Relaxed structures from a DFT study of these cases:
- an O vacancy near the interface of amorphous Al2O3 on amorphous In3GaZn2O8
- an O vacancy with added F near the interface of amorphous Al2O3 on amorphous In3GaZn2O8

They can include metastable forms and reference structures, such as a clean host or a free molecule. Learned potentials proposed many of the starting structures, and made any amorphous part.

A periodic cell (Al52FGa10In30O157Zn20, charge +1), relaxed in r2SCAN:
270
Lattice="11 0 0 0 11 0 0 0 26.1985" pbc="T T T"
O 7.544 9.477 0.249
O 0.342 10.071 0.211
In 8.241 3.518 0.411
In 2.559 3.742 0.644
O 5.545 7.16 0.624
Zn 6.945 0.24 0.817
Zn 3.611 0.335 0.778
O 9.233 5.181 1.01
Ga 5.733 5.271 1.048
In 3.471 7.451 1.103
In 9.4 9.113 1.085
O 5.985 3.192 1.156
O 1.321 7.733 1.165
O 3.857 5.214 1.42
In 0.095 6.03 1.425
Zn 0.051 2.427 1.628
O 9.185 2.236 1.717
O 3.277 9.67 1.738
O 3.298 2.036 1.914
Zn 1.342 9.719 1.957
O 1.044 3.978 2.277
O 5.849 0.11 2.432
O 9.441 7.494 2.412
O 0.865 0.792 2.562
O 8.851 10.525 2.574
Zn 8.46 5.731 2.711
In 5.334 2.122 2.794
O 6.528 5.626 2.758
O 3.946 7.256 3.168
Zn 4.118 5.18 3.417
Ga 10.327 0.102 3.502
Ga 2.34 1.541 3.467
Zn 8.871 2.731 3.537
O 0.564 6.511 3.623
O 0.236 9.441 3.624
In 4.291 9.457 3.562
O 7.164 1.968 3.94
O 9.439 4.509 4.015
Ga 10.188 7.738 4.12
In 7.264 10.7 4.144
O 4.702 3.519 4.215
O 6.153 8.925 4.221
O 3.545 0.367 4.272
In 0.643 4.434 4.321
Zn 2.312 7.119 4.274
O 10.049 1.505 4.614
In 6.406 6.883 4.561
O 2.649 5.29 4.827
O 1.77 2.574 4.885
O 8.533 7.127 5.014
O 2.947 8.712 5.21
Zn 1.182 9.488 5.351
In 6.32 2.872 5.628
O 8.836 10.162 5.574
O 6.846 4.985 5.685
O 10.841 8.103 5.903
Zn 4.307 0.503 6.035
O 6.341 0.496 5.985
In 8.951 5.007 6.054
In 3.155 3.874 6.169
O 0.095 4.826 6.323
O 5.164 6.925 6.269
In 9.157 1.038 6.471
Zn 1.175 1.577 6.505
O 4.523 2.368 6.625
O 8.149 2.95 6.748
In 8.862 8.411 6.833
O 1.226 10.644 6.84
Zn 0.379 6.561 7.057
In 3.867 8.239 7.097
Zn 5.856 5.468 7.315
O 10.635 1.87 7.575
O 4.295 10.296 7.605
O 2.117 2.842 7.717
O 9.35 6.44 7.657
O 1.767 7.758 7.866
O 7.151 8.763 7.983
In 6.414 10.774 8.001
O 4.166 4.715 8.076
Ga 0.899 9.465 8.18
O 8.337 0.55 8.383
In 3.989 2.554 8.698
In 7.782 2.768 8.837
O 10.148 9.169 8.791
O 5.939 1.706 8.939
O 6.821 4.832 8.931
In 0.393 3.027 9.073
Zn 8.643 5.594 9.249
O 4.348 8.001 9.203
O 9.456 3.848 9.677
Zn 2.258 7.503 9.806
O 1.763 9.68 9.809
In 3.883 10.106 9.787
In 6.534 8.113 9.857
O 3.232 1.101 10.015
In 4.807 5.234 10.04
In 9.288 0.059 10.14
Ga 10.138 8.042 10.331
O 6.004 10.138 10.251
O 10.819 1.391 10.447
O 1.839 3.727 10.389
O 8.485 7.184 10.42
O 0.517 6.901 10.612
Zn 1.459 0.443 10.672
O 4.63 3.278 10.716
O 7.962 1.664 10.875
Zn 5.997 1.831 10.957
O 3.193 6.318 11.051
O 5.996 6.519 11.191
Ga 2.998 2.715 11.544
O 9.835 9.504 11.515
In 9.305 2.924 11.794
In 1.45 5.306 11.833
O 3.653 9.496 11.925
Zn 7.856 6.348 12.159
O 2.095 1.273 12.336
In 4.46 7.48 12.321
Zn 5.511 10.347 12.314
O 10.849 4.048 12.417
O 7.906 4.457 12.562
O 5.33 1.205 12.656
O 2.959 4.066 12.815
O 6.167 8.641 12.77
O 10.008 1.438 13.343
Ga 9.901 8.925 13.287
O 8.633 7.566 13.508
Ga 0.831 1.43 13.621
In 2.452 9.491 13.631
O 0.613 8.371 13.709
O 0.974 5.637 14.047
O 3.348 7.543 14.004
Al 10.977 4.22 14.145
F 5.668 3.799 14.2
Ga 6.048 1.556 14.277
Al 7.612 4.149 14.267
O 7.672 2.384 14.535
Zn 3.653 4.416 14.451
In 7.115 8.669 14.589
O 1.295 10.943 14.594
O 0.956 2.885 14.739
O 9.38 9.905 14.807
O 6.447 10.694 14.78
O 9.424 4.509 14.944
Al 0.767 7.093 14.934
In 9.17 1.055 15.259
O 7.228 5.613 15.309
O 3.073 9.404 15.71
O 10.2 7.246 15.82
Al 3.632 7.652 15.841
O 4.042 5.762 15.852
Al 8.934 5.98 15.883
O 5.618 7.697 15.917
O 5.276 1.594 16.018
O 1.916 6.912 16.236
O 3.009 3.547 16.278
Al 9.765 8.947 16.301
Al 1.828 10.528 16.285
Al 5.755 5.87 16.369
Al 6.199 0.118 16.492
Al 1.212 2.649 16.513
O 8.063 8.466 16.6
O 10.388 2.091 16.7
Al 2.329 5.217 16.712
O 7.915 0.386 16.893
O 2.054 1.156 16.889
O 0.274 9.725 16.938
Al 4.532 2.89 16.994
O 0.636 4.337 17.018
O 5.724 4.202 17.202
Al 9.78 3.609 17.419
O 5.487 9.822 17.413
O 8.876 5.178 17.465
Al 6.53 8.262 17.49
O 8.039 2.912 17.845
O 6.615 6.418 17.944
O 3.849 7.745 17.86
Al 7.26 4.49 18.093
O 2.581 10.264 18.211
Al 7.938 1.276 18.414
Al 4.068 9.397 18.358
O 4.174 2.075 18.488
O 2.537 5.315 18.457
Al 2.52 1.148 18.734
Al 0.821 9.643 18.683
O 1.417 2.607 18.809
Al 2.696 6.977 18.959
O 6.437 0.638 19.126
Al 1.103 4.398 19.124
O 10.192 3.529 19.201
O 1.318 8.023 19.168
O 6.814 8.557 19.244
O 10.143 9.127 19.291
O 9.329 0.935 19.436
O 0.026 5.783 19.453
O 0.791 0.242 19.562
Al 10.886 1.887 19.568
Al 7.2 6.829 19.697
O 7.493 4.785 19.853
Al 10.652 7.469 19.922
Al 5.053 1.581 19.984
Al 9.422 5.072 19.984
O 8.912 6.842 20.043
O 4.51 9.382 20.142
Al 6.356 10.007 20.293
Al 9.465 10.38 20.29
O 3.331 0.904 20.417
O 3.409 6.807 20.559
O 1.82 4.341 20.918
O 5.909 6.419 20.867
O 5.911 2.865 20.969
O 7.947 10.242 21.07
O 0.434 1.932 21.295
Al 6.114 4.667 21.325
Al 4.805 7.791 21.306
O 5.558 0.396 21.374
Al 0.942 0.217 21.488
Al 3.773 10.502 21.493
O 0.132 7.452 21.637
O 2.056 9.842 21.551
O 9.824 4.659 21.652
Al 2.926 5.527 21.661
O 10.397 10.432 21.759
O 6.147 8.815 21.963
Al 1.361 3.123 22.113
O 4.346 4.597 22.208
Al 6.495 1.7 22.312
Al 1.679 8.18 22.403
Al 0.094 5.782 22.55
O 3.605 8.298 22.591
O 8.156 2.304 22.696
Al 7.531 9.595 22.662
O 7.163 4.874 22.829
O 1.871 6.33 22.823
O 2.753 2.435 23.015
Al 8.796 4.104 22.987
O 3.968 10.934 23.298
O 1.008 0.44 23.444
O 0.626 4.073 23.353
Al 4.13 3.424 23.523
O 8.948 8.912 23.482
Al 10.42 10.008 23.451
O 7.002 0.098 23.567
O 5.571 2.407 23.69
O 9.796 5.899 23.79
Al 2.642 0.881 23.893
O 0.718 8.822 23.872
O 4.966 6.435 24.081
Al 6.518 5.767 24.241
Al 4.108 7.906 24.22
Al 8.532 1.519 24.271
Al 9.209 7.389 24.434
Al 5.392 10.801 24.359
O 9.817 0.333 24.582
O 9.322 3.363 24.61
O 5.352 9.097 24.823
O 7.514 7.119 24.852
Al 0.048 3.864 24.981
O 3.99 3.394 25.305
Al 0.52 0.614 25.371
O 2.782 8.044 25.353
O 2.338 0.628 25.569
Al 5.668 2.588 25.596
O 6.566 4.605 25.577
Al 0.99 8.411 25.633
O 7.442 1.786 25.66
O 5.171 0.766 25.836
O 10.232 7.776 25.811
Al 6.514 8.216 25.838
O 0.447 2.341 25.869
O 1.004 4.965 25.979

A periodic cell (Al52FGa10In30O157Zn20, charge +1), relaxed in r2SCAN:
270
Lattice="11 0 0 0 11 0 0 0 26.1985" pbc="T T T"
O 0.353 10.077 0.216
O 7.546 9.467 0.252
In 8.259 3.506 0.387
In 2.555 3.73 0.633
O 5.556 7.145 0.636
Zn 6.944 0.229 0.82
Zn 3.62 0.326 0.78
O 9.241 5.173 1.003
Ga 5.735 5.25 1.049
In 3.479 7.436 1.109
In 9.405 9.119 1.089
O 5.982 3.179 1.156
O 1.33 7.732 1.181
O 3.857 5.2 1.418
In 0.098 6.031 1.421
Zn 0.051 2.428 1.62
O 9.186 2.23 1.712
O 3.282 9.661 1.738
O 3.298 2.028 1.914
Zn 1.347 9.722 1.959
O 1.048 3.97 2.28
O 5.843 0.102 2.433
O 9.432 7.491 2.408
O 0.86 0.79 2.56
O 8.843 10.53 2.571
Zn 8.457 5.725 2.696
In 5.33 2.115 2.792
O 6.529 5.606 2.76
O 3.953 7.241 3.174
Zn 4.103 5.163 3.412
Ga 10.321 0.106 3.497
Ga 2.335 1.538 3.462
Zn 8.864 2.728 3.527
O 0.554 6.503 3.624
O 0.223 9.439 3.615
In 4.289 9.449 3.561
O 7.16 1.96 3.939
O 9.434 4.504 4.008
Ga 10.178 7.732 4.113
In 7.259 10.691 4.14
O 4.691 3.508 4.219
O 6.149 8.916 4.222
O 3.531 0.355 4.269
In 0.634 4.423 4.319
Zn 2.305 7.108 4.263
In 6.391 6.871 4.549
O 10.046 1.508 4.612
O 2.637 5.28 4.826
O 1.764 2.564 4.885
O 8.52 7.12 5.005
O 2.937 8.7 5.201
Zn 1.173 9.482 5.333
In 6.317 2.862 5.625
O 8.832 10.159 5.566
O 6.835 4.973 5.682
O 10.831 8.099 5.896
Zn 4.296 0.489 6.026
O 6.329 0.484 5.978
In 8.938 5.007 6.04
In 3.155 3.858 6.155
O 0.081 4.806 6.326
O 5.148 6.912 6.259
In 9.151 1.035 6.463
Zn 1.171 1.559 6.501
O 4.521 2.352 6.617
O 8.148 2.946 6.747
In 8.848 8.407 6.819
O 1.227 10.628 6.827
Zn 0.366 6.55 7.042
In 3.846 8.223 7.086
Zn 5.845 5.461 7.306
O 10.636 1.823 7.596
O 9.34 6.441 7.637
O 4.277 10.285 7.601
O 2.116 2.83 7.706
O 1.744 7.741 7.864
O 7.123 8.746 7.949
In 6.398 10.762 7.992
O 4.166 4.696 8.07
Ga 0.878 9.451 8.163
O 8.318 0.542 8.365
In 3.992 2.535 8.683
In 7.77 2.773 8.831
O 10.131 9.171 8.789
O 5.933 1.691 8.943
O 6.819 4.834 8.927
In 0.391 3.046 9.043
Zn 8.642 5.609 9.23
O 4.307 7.974 9.187
O 9.462 3.872 9.659
Zn 2.236 7.471 9.8
In 6.5 8.079 9.809
O 1.732 9.683 9.793
In 3.844 10.094 9.768
O 3.194 1.106 10.012
In 4.8 5.212 10.035
In 9.293 0.085 10.108
O 5.976 10.099 10.211
O 1.809 3.767 10.369
O 8.48 7.204 10.396
Ga 10.137 8.068 10.352
O 10.808 1.428 10.461
Zn 1.421 0.423 10.672
O 4.618 3.259 10.707
O 0.509 6.92 10.655
O 7.976 1.706 10.846
Zn 6.006 1.838 10.966
O 3.176 6.276 11.048
O 5.981 6.516 11.176
Ga 2.941 2.703 11.472
O 9.842 9.559 11.508
In 9.332 2.97 11.754
In 1.46 5.309 11.896
O 3.62 9.465 11.893
Zn 7.866 6.356 12.112
Zn 5.49 10.3 12.224
O 2.06 1.264 12.333
In 4.411 7.426 12.328
O 10.891 4.024 12.461
O 5.453 1.119 12.645
O 7.96 4.486 12.577
O 2.951 3.985 12.82
O 6.092 8.615 12.777
Ga 9.875 9.018 13.297
O 9.984 1.542 13.38
O 8.63 7.634 13.426
Ga 0.808 1.429 13.631
In 2.439 9.489 13.625
O 0.561 8.413 13.73
O 3.288 7.552 13.992
O 0.883 5.687 14.11
Al 10.998 4.204 14.191
Al 7.628 4.236 14.284
F 5.718 4.554 14.317
Ga 5.998 1.408 14.36
Zn 3.319 3.353 14.491
In 7.053 8.473 14.543
O 7.511 2.471 14.623
O 1.276 10.943 14.583
O 1.043 2.884 14.775
O 9.364 9.994 14.816
O 6.529 10.7 14.944
O 9.449 4.444 15.009
Al 0.681 7.163 14.977
In 9.143 1.198 15.259
O 4.648 2.123 15.341
O 7.401 5.776 15.332
O 3.051 9.397 15.71
Al 3.564 7.619 15.832
O 5.579 7.568 15.843
Al 5.637 5.637 15.896
O 3.89 5.8 15.938
O 10.069 7.359 15.873
Al 9.039 5.921 15.971
O 1.813 7.01 16.289
Al 9.684 9.083 16.335
Al 1.81 10.531 16.274
O 2.865 3.584 16.446
Al 1.185 2.684 16.636
O 7.823 8.81 16.638
Al 6.861 10.421 16.632
O 10.383 2.139 16.723
Al 2.305 5.296 16.694
O 2.022 1.154 16.88
Al 4.483 2.943 16.907
O 8.201 0.424 17.012
O 5.758 4.186 17.049
O 0.245 9.764 16.951
O 0.553 4.394 17.053
O 5.486 9.755 17.426
Al 9.77 3.631 17.481
O 8.903 5.203 17.554
Al 6.244 8.027 17.558
O 8.009 2.967 17.881
O 3.928 7.775 17.904
O 6.646 6.364 18.04
Al 7.208 4.584 18.08
O 2.567 10.277 18.206
O 4.271 2.003 18.359
Al 4.063 9.448 18.382
Al 7.97 1.353 18.495
O 2.493 5.37 18.458
Al 2.552 1.156 18.684
Al 0.812 9.66 18.686
O 1.426 2.621 18.769
Al 2.716 7.01 18.967
O 6.504 0.59 19.135
Al 1.087 4.438 19.12
O 10.212 3.536 19.248
O 1.331 8.055 19.194
O 6.747 8.518 19.266
O 10.13 9.141 19.29
O 9.337 0.991 19.534
O 0.01 5.807 19.492
O 0.785 0.246 19.585
Al 10.913 1.9 19.601
Al 7.21 6.83 19.751
Al 5.102 1.568 19.92
O 7.496 4.781 19.887
Al 9.409 5.088 20.013
Al 10.652 7.49 19.954
O 8.914 6.865 20.115
O 4.501 9.412 20.163
O 3.381 0.94 20.348
Al 6.367 9.982 20.308
Al 9.479 10.398 20.31
O 3.43 6.815 20.561
O 5.919 2.862 20.934
O 1.839 4.339 20.904
O 5.922 6.424 20.93
O 7.962 10.199 21.078
O 0.473 1.938 21.312
Al 6.13 4.665 21.324
Al 4.808 7.8 21.323
O 5.575 0.405 21.366
Al 0.94 0.219 21.517
Al 3.794 10.559 21.476
O 2.09 9.882 21.574
O 9.824 4.665 21.681
Al 2.942 5.528 21.651
O 0.148 7.478 21.662
O 10.405 10.425 21.783
O 6.137 8.831 21.989
Al 1.396 3.135 22.117
O 4.355 4.588 22.203
Al 6.485 1.713 22.288
Al 1.702 8.186 22.418
Al 0.108 5.786 22.567
O 3.605 8.275 22.613
O 8.158 2.267 22.682
Al 7.547 9.574 22.674
O 7.173 4.841 22.841
O 1.885 6.324 22.816
O 2.777 2.421 23.007
Al 8.789 4.041 22.973
O 3.988 10.941 23.295
O 0.657 4.074 23.355
O 1.013 0.447 23.465
Al 4.142 3.423 23.522
O 8.959 8.892 23.498
Al 10.427 9.987 23.472
O 7.029 0.081 23.587
O 5.586 2.408 23.683
O 9.861 5.902 23.843
Al 2.656 0.876 23.902
O 0.742 8.825 23.889
O 4.978 6.41 24.106
Al 6.533 5.747 24.245
Al 4.115 7.881 24.233
Al 8.494 1.448 24.257
Al 5.404 10.78 24.36
Al 9.226 7.376 24.458
O 9.816 0.313 24.591
O 9.324 3.352 24.596
O 5.357 9.079 24.831
O 7.527 7.101 24.86
Al 0.041 3.886 24.971
O 3.998 3.383 25.302
Al 0.525 0.623 25.369
O 2.792 8.028 25.367
O 2.347 0.635 25.578
Al 5.673 2.577 25.596
O 6.577 4.587 25.582
Al 1.003 8.412 25.648
O 7.443 1.772 25.662
O 5.177 0.754 25.831
O 10.244 7.784 25.832
Al 6.522 8.197 25.845
O 0.451 2.354 25.863
O 1.011 4.969 25.982

A periodic cell (Al52FGa10In30O157Zn20, charge +1), relaxed in HSE06:
270
Lattice="11 0 0 0 11 0 0 0 26.1985" pbc="T T T"
O 7.541 9.469 0.249
O 0.338 10.062 0.208
In 8.245 3.524 0.41
O 5.532 7.181 0.61
In 2.588 3.747 0.658
Zn 6.936 0.23 0.805
Zn 3.614 0.334 0.776
O 9.254 5.167 1.025
Ga 5.743 5.3 1.044
O 6.005 3.194 1.142
In 3.467 7.461 1.096
O 1.317 7.71 1.144
In 9.385 9.093 1.081
O 3.874 5.218 1.419
In 0.109 6.008 1.423
Zn 0.063 2.422 1.615
O 9.193 2.254 1.716
O 3.274 9.667 1.746
O 3.307 2.033 1.921
Zn 1.338 9.712 1.949
O 1.059 3.974 2.282
O 5.857 0.129 2.431
O 9.458 7.491 2.405
O 0.869 0.795 2.569
O 8.857 10.502 2.578
Zn 8.473 5.728 2.717
In 5.362 2.13 2.773
O 6.534 5.663 2.752
O 3.923 7.257 3.153
Zn 4.118 5.162 3.418
Ga 10.332 0.094 3.489
Ga 2.35 1.536 3.473
Zn 8.88 2.707 3.545
O 0.565 6.498 3.618
O 0.244 9.439 3.628
In 4.264 9.438 3.575
O 7.166 1.957 3.952
O 9.441 4.493 4.022
Ga 10.197 7.735 4.11
In 7.255 10.697 4.146
O 4.724 3.498 4.191
O 6.133 8.93 4.203
O 3.511 0.332 4.289
In 0.644 4.43 4.317
Zn 2.315 7.092 4.279
O 10.042 1.47 4.623
In 6.419 6.897 4.566
O 2.662 5.263 4.838
O 1.77 2.572 4.886
O 8.529 7.133 4.998
O 2.936 8.685 5.224
Zn 1.181 9.482 5.367
In 6.313 2.877 5.615
O 8.795 10.166 5.601
O 6.849 4.984 5.682
O 10.821 8.105 5.896
Zn 4.319 0.509 6.031
O 6.336 0.497 5.99
In 8.948 4.991 6.045
In 3.123 3.862 6.199
O 0.088 4.842 6.298
O 5.182 6.939 6.267
In 9.145 1.037 6.479
Zn 1.154 1.58 6.514
O 4.521 2.384 6.621
O 8.121 2.941 6.751
In 8.848 8.402 6.818
O 1.177 10.644 6.853
Zn 0.355 6.569 7.054
In 3.869 8.232 7.094
Zn 5.848 5.458 7.307
O 10.604 1.942 7.543
O 9.322 6.428 7.637
O 4.314 10.278 7.595
O 2.117 2.824 7.741
O 1.756 7.756 7.862
O 7.164 8.774 7.986
In 6.424 10.776 7.994
O 4.162 4.704 8.082
Ga 0.889 9.457 8.19
O 8.338 0.555 8.4
In 3.998 2.536 8.698
In 7.778 2.768 8.836
O 10.147 9.161 8.803
O 6.805 4.827 8.935
O 5.947 1.704 8.951
In 0.375 3.006 9.09
Zn 8.627 5.59 9.244
O 4.35 7.992 9.18
O 9.44 3.838 9.687
Zn 2.225 7.514 9.809
In 6.516 8.098 9.826
O 1.776 9.665 9.802
In 3.887 10.086 9.764
O 3.256 1.069 9.986
In 4.781 5.237 10.036
In 9.283 0.075 10.158
Ga 10.108 8.054 10.342
O 5.99 10.105 10.252
O 10.845 1.353 10.41
O 1.798 3.758 10.393
O 8.463 7.182 10.418
O 0.488 6.918 10.635
Zn 1.501 0.444 10.671
O 4.598 3.284 10.712
O 7.969 1.68 10.886
Zn 5.984 1.836 10.967
O 3.172 6.327 11.041
O 5.962 6.535 11.173
O 9.802 9.513 11.525
Ga 2.962 2.786 11.551
In 9.271 2.956 11.819
In 1.412 5.334 11.837
O 3.625 9.488 11.932
Zn 7.825 6.381 12.172
O 2.093 1.333 12.32
In 4.431 7.479 12.315
Zn 5.492 10.319 12.293
O 10.843 4.033 12.424
O 7.903 4.487 12.592
O 5.375 1.178 12.67
O 2.948 4.13 12.817
O 6.116 8.62 12.822
Ga 9.887 8.947 13.303
O 10.022 1.47 13.365
O 8.607 7.609 13.519
Ga 0.847 1.453 13.626
O 0.598 8.392 13.735
In 2.452 9.466 13.654
O 0.916 5.666 14.02
O 3.347 7.532 14.014
Al 10.966 4.222 14.149
F 5.677 3.843 14.217
Ga 6.072 1.509 14.297
Al 7.595 4.156 14.288
O 7.669 2.387 14.535
Zn 3.658 4.415 14.463
In 7.088 8.665 14.613
O 1.343 10.965 14.583
O 0.969 2.907 14.749
O 9.4 9.938 14.82
O 6.461 10.684 14.829
Al 0.749 7.098 14.943
O 9.422 4.505 14.965
In 9.177 1.078 15.268
O 7.237 5.618 15.339
O 3.061 9.389 15.723
O 10.184 7.257 15.83
O 4.045 5.764 15.878
Al 8.939 5.974 15.902
Al 3.622 7.64 15.853
O 5.617 7.692 15.94
O 5.295 1.596 16.033
O 1.907 6.889 16.229
O 3.024 3.548 16.286
Al 9.758 8.964 16.301
Al 1.83 10.534 16.286
Al 5.757 5.872 16.39
Al 6.218 0.126 16.539
Al 1.214 2.655 16.523
O 8.056 8.497 16.605
O 10.393 2.107 16.7
Al 2.341 5.213 16.733
O 7.935 0.411 16.906
O 2.05 1.161 16.897
O 0.277 9.73 16.939
Al 4.546 2.892 17.004
O 0.65 4.338 17.035
O 5.734 4.205 17.22
Al 9.792 3.616 17.432
O 5.49 9.82 17.43
O 8.894 5.185 17.487
Al 6.532 8.263 17.502
O 8.055 2.929 17.86
O 3.836 7.745 17.866
O 6.627 6.42 17.955
Al 7.272 4.503 18.103
O 2.582 10.272 18.212
Al 7.953 1.294 18.426
Al 4.063 9.396 18.358
O 4.178 2.078 18.493
O 2.538 5.318 18.474
Al 2.526 1.151 18.737
Al 0.823 9.649 18.682
O 1.425 2.609 18.818
Al 2.691 6.98 18.971
O 6.443 0.651 19.111
Al 1.102 4.4 19.131
O 10.21 3.536 19.21
O 1.319 8.031 19.173
O 6.809 8.55 19.253
O 10.149 9.133 19.292
O 9.341 0.947 19.443
O 0.033 5.791 19.46
O 0.794 0.243 19.567
Al 10.899 1.892 19.577
Al 7.204 6.826 19.709
O 7.499 4.796 19.863
Al 10.656 7.476 19.925
Al 5.061 1.584 19.986
Al 9.429 5.083 19.983
O 8.918 6.848 20.041
O 4.508 9.385 20.14
Al 6.355 10.006 20.291
Al 9.477 10.389 20.286
O 3.339 0.906 20.414
O 3.415 6.808 20.564
O 1.824 4.348 20.927
O 5.913 6.42 20.879
O 5.915 2.87 20.976
O 7.952 10.246 21.053
O 0.451 1.933 21.299
Al 6.117 4.669 21.339
Al 4.809 7.796 21.305
O 5.568 0.403 21.362
Al 0.948 0.217 21.49
Al 3.777 10.506 21.485
O 9.829 4.667 21.649
O 0.137 7.458 21.637
O 2.062 9.847 21.555
Al 2.93 5.532 21.669
O 10.4 10.439 21.757
O 6.148 8.829 21.949
Al 1.365 3.131 22.118
O 4.346 4.599 22.222
Al 6.506 1.705 22.317
Al 1.68 8.185 22.402
Al 0.094 5.787 22.542
O 3.606 8.3 22.589
Al 7.531 9.612 22.647
O 8.16 2.326 22.705
O 7.164 4.883 22.841
O 1.868 6.336 22.822
O 2.749 2.444 23.029
Al 8.81 4.14 23
O 3.972 10.947 23.283
O 1.012 0.439 23.44
O 0.621 4.08 23.352
Al 10.417 10.011 23.445
O 6.998 0.107 23.547
Al 4.134 3.421 23.53
O 8.943 8.923 23.466
O 5.572 2.404 23.693
O 9.776 5.909 23.766
Al 2.643 0.88 23.888
O 0.714 8.826 23.867
O 4.971 6.453 24.082
Al 6.517 5.781 24.244
Al 4.106 7.919 24.218
Al 8.558 1.553 24.271
Al 5.395 10.816 24.34
Al 9.204 7.402 24.415
O 9.82 0.339 24.568
O 9.336 3.374 24.615
O 7.513 7.137 24.838
O 5.349 9.114 24.81
Al 0.07 3.836 24.983
O 4.004 3.392 25.311
Al 0.527 0.596 25.36
O 2.781 8.052 25.352
O 2.344 0.608 25.558
O 7.452 1.798 25.648
Al 5.677 2.58 25.594
O 6.582 4.64 25.594
Al 0.982 8.411 25.627
O 5.181 0.764 25.829
O 10.221 7.788 25.793
Al 6.505 8.226 25.82
O 0.449 2.315 25.859
O 1.019 4.927 25.989
